Computed properties of Ti3Bi2Sb (Cmcm)

Ti3Bi2Sb was derived from Hf3Bi2Sb (Cmcm; itself a constructed crystal) by replacing Hf by Ti.

Method
The geometry is from r2SCAN (our DFT code, 500 eV cutoff) under symmetry constraints. Single-point runs followed with the hybrid HSE06 (our DFT code). Values from PBEsol (our DFT code) follow a separate relaxation.

Computing times, on virtual CPUs of a shared AMD EPYC server
Method | k-points | One run
r2SCAN (our DFT code) | 9×9×2 | 97 s on 1 CPU
r2SCAN (VASP) | 9×9×2 | not given
PBEsol (our DFT code) | 9×9×2 | 61 s on 1 CPU
HSE06 (our DFT code) | 9×9×2 | 1.7 min on 8 CPUs
HSE12s (our DFT code) | 9×9×2 | 1.7 min on 8 CPUs
One run is the wall time to compute the 12-atom cell from scratch, at fixed geometry with those k-points, plus any analysis of its bands, orbitals and charges, which differs between methods.

HSE06 tends to make a metal's bands too wide and its moments too large, so a GGA is often nearer to measurement. The density of states is a broadened average over interpolated bands, and can be 20% or more from the value at the Fermi level itself.

Properties
Property | Method and value
Formation energy (eV/atom) | r2SCAN gives −0.304, PBEsol gives −0.327
Volume per atom (Å³) | r2SCAN gives 21.56, PBEsol gives 20.87
Bulk modulus (GPa) | PBEsol gives 97
Density of states within 0.4 eV of E_F (states/eV per atom) | r2SCAN gives 0.69, HSE06 gives 0.50, PBEsol gives 0.73
Shear modulus (GPa) | PBEsol gives 56
Debye temperature from elasticity (K) | PBEsol gives 299

It has no band gap in r2SCAN, and the states at the Fermi level are mainly Ti d. It has none in HSE06 or HSE12s either.

Stability
At 0 K, PBEsol finds no imaginary vibration at the zone centre.

Structure
The crystal is orthorhombic (Cmcm). Its primitive cell in POSCAR format:
Ti3Bi2Sb
1.0
1.8338 -5.1531 0
1.8338 5.1531 0
0 0 13.6888
Sb Ti Bi
2 6 4
Direct
0.1757 0.8243 0.25
0.8243 0.1757 0.75
0.8915 0.1085 0.25
0.1085 0.8915 0.75
0.5718 0.4282 0.114
0.4282 0.5718 0.886
0.4282 0.5718 0.614
0.5718 0.4282 0.386
0.8605 0.1395 0.0508
0.1395 0.8605 0.9492
0.1395 0.8605 0.5508
0.8605 0.1395 0.4492